Relaxed structures: P-6m2 WN(10-10) on Fd-3m Ge(111)

5 cells of WN(10-10) on 3 of Ge(111), with [1-21-3] along [10-1]; the film is strained by +2.7% and −1.4% in the plane and −0.2% along its normal. The learned potential PET-MAD placed the film on the substrate, for up to three pairs of terminations. DFT then relaxed up to 6 Å on each side of the interface, with the rest of the substrate held and the rest of the film rigid, and the same atoms of each slab alone.

The interface (42 Ge, 3 H, 25 N and 25 W atoms), relaxed in r2SCAN+rVV10:
95
Lattice="4.0008 0 0 -2.0004 10.3944 0 0 0 48" pbc="T T F"
H 2.011 1.156 6.775
H 0.01 4.621 6.775
H 2.011 8.085 6.775
Ge 2.009 1.157 8.317
Ge 0.009 4.622 8.317
Ge 2.009 8.086 8.317
Ge 0.008 2.312 9.096
Ge 2.008 5.776 9.096
Ge 0.008 9.241 9.096
Ge 0.007 2.311 11.541
Ge 2.008 5.775 11.541
Ge 0.007 9.24 11.541
Ge 0.007 0 12.363
Ge 2.007 3.465 12.363
Ge 0.007 6.93 12.363
Ge 0 0 14.812
Ge 2 3.465 14.812
Ge 0 6.93 14.812
Ge 2 1.155 15.629
Ge 0 4.62 15.629
Ge 2 8.085 15.629
Ge 2 1.155 18.079
Ge 0 4.62 18.079
Ge 2 8.085 18.079
Ge 0 2.31 18.895
Ge 2 5.775 18.895
Ge 0 9.239 18.895
Ge 0 2.31 21.346
Ge 2 5.775 21.346
Ge 0 9.239 21.346
Ge 0 0 22.162
Ge 2 3.465 22.162
Ge 0 6.93 22.162
Ge 3.995 0.007 24.642
Ge 1.992 3.445 24.593
Ge -0.004 6.967 24.609
Ge -0.01 4.636 25.312
Ge 1.994 1.154 25.494
Ge 1.996 8.093 25.496
Ge -0.007 4.628 27.71
Ge 1.997 1.228 27.977
Ge 1.992 7.973 27.989
Ge -0.005 2.434 28.729
Ge 1.996 5.59 28.677
Ge -0.007 9.249 28.724
N -0.012 9.259 30.718
N -0.016 0.895 30.84
N 1.991 3 30.821
N -0.01 5.178 30.841
N 1.995 7.272 30.862
W -0.011 3.047 31.413
W 1.992 5.129 31.392
W 1.995 0.996 31.56
W -0.013 7.173 31.567
W 1.989 9.281 31.573
N 0.96 2.043 33.169
N 2.987 4.088 33.163
N 1.012 6.137 33.182
N -0.998 8.258 33.198
N 0.977 10.312 33.193
W 2.975 2.026 33.947
W 0.988 4.088 33.955
W -1.002 6.151 33.955
W 0.997 8.235 33.968
W -1.019 10.337 33.963
N -0.013 0.967 35.601
N 1.987 3.046 35.601
N -0.013 5.125 35.601
N 1.987 7.204 35.601
N -0.013 9.283 35.601
W 1.989 0.97 36.42
W -0.011 3.049 36.42
W 1.989 5.128 36.42
W -0.011 7.206 36.42
W 1.989 9.285 36.42
N 0.989 2.009 38.047
N 2.99 4.088 38.047
N 0.989 6.166 38.047
N -1.011 8.245 38.047
N 0.989 10.324 38.047
W 2.99 2.011 38.89
W 0.99 4.09 38.89
W -1.01 6.169 38.89
W 0.99 8.248 38.89
W -1.01 10.326 38.89
N -0.013 0.969 40.536
N 1.988 3.048 40.536
N -0.013 5.127 40.536
N 1.988 7.206 40.536
N -0.013 9.285 40.536
W 1.987 0.972 41.239
W -0.014 3.051 41.239
W 1.987 5.13 41.239
W -0.014 7.209 41.239
W 1.987 9.287 41.239

The strained slab of P-6m2 WN(10-10) alone (25 N and 25 W atoms), relaxed in r2SCAN+rVV10:
50
Lattice="4.0008 0 0 -2.0004 10.3944 0 0 0 24" pbc="T T F"
N -0.023 0.972 6.781
N 1.978 3.051 6.783
N -0.022 5.13 6.781
N 1.978 7.209 6.782
N -0.022 9.288 6.783
W 1.974 0.968 7.477
W -0.026 3.047 7.477
W 1.974 5.126 7.477
W -0.026 7.204 7.477
W 1.974 9.284 7.477
N 0.979 2.012 9.136
N 2.979 4.091 9.136
N 0.98 6.169 9.136
N -1.021 8.249 9.136
N 0.979 10.327 9.136
W 2.981 2.012 9.9
W 0.98 4.091 9.9
W -1.02 6.17 9.9
W 0.98 8.248 9.9
W -1.02 10.327 9.9
N -0.024 0.97 11.557
N 1.976 3.049 11.557
N -0.024 5.128 11.557
N 1.976 7.207 11.557
N -0.024 9.286 11.557
W 1.978 0.973 12.377
W -0.022 3.052 12.377
W 1.978 5.13 12.377
W -0.022 7.209 12.377
W 1.978 9.288 12.377
N 0.979 2.012 14.003
N 2.979 4.09 14.003
N 0.979 6.169 14.003
N -1.022 8.248 14.003
N 0.979 10.327 14.003
W 2.98 2.014 14.846
W 0.979 4.093 14.846
W -1.021 6.172 14.846
W 0.979 8.251 14.846
W -1.021 10.329 14.846
N -0.023 0.972 16.493
N 1.977 3.051 16.493
N -0.023 5.13 16.493
N 1.977 7.209 16.493
N -0.023 9.288 16.493
W 1.976 0.975 17.196
W -0.025 3.054 17.196
W 1.976 5.133 17.196
W -0.024 7.212 17.196
W 1.976 9.29 17.196
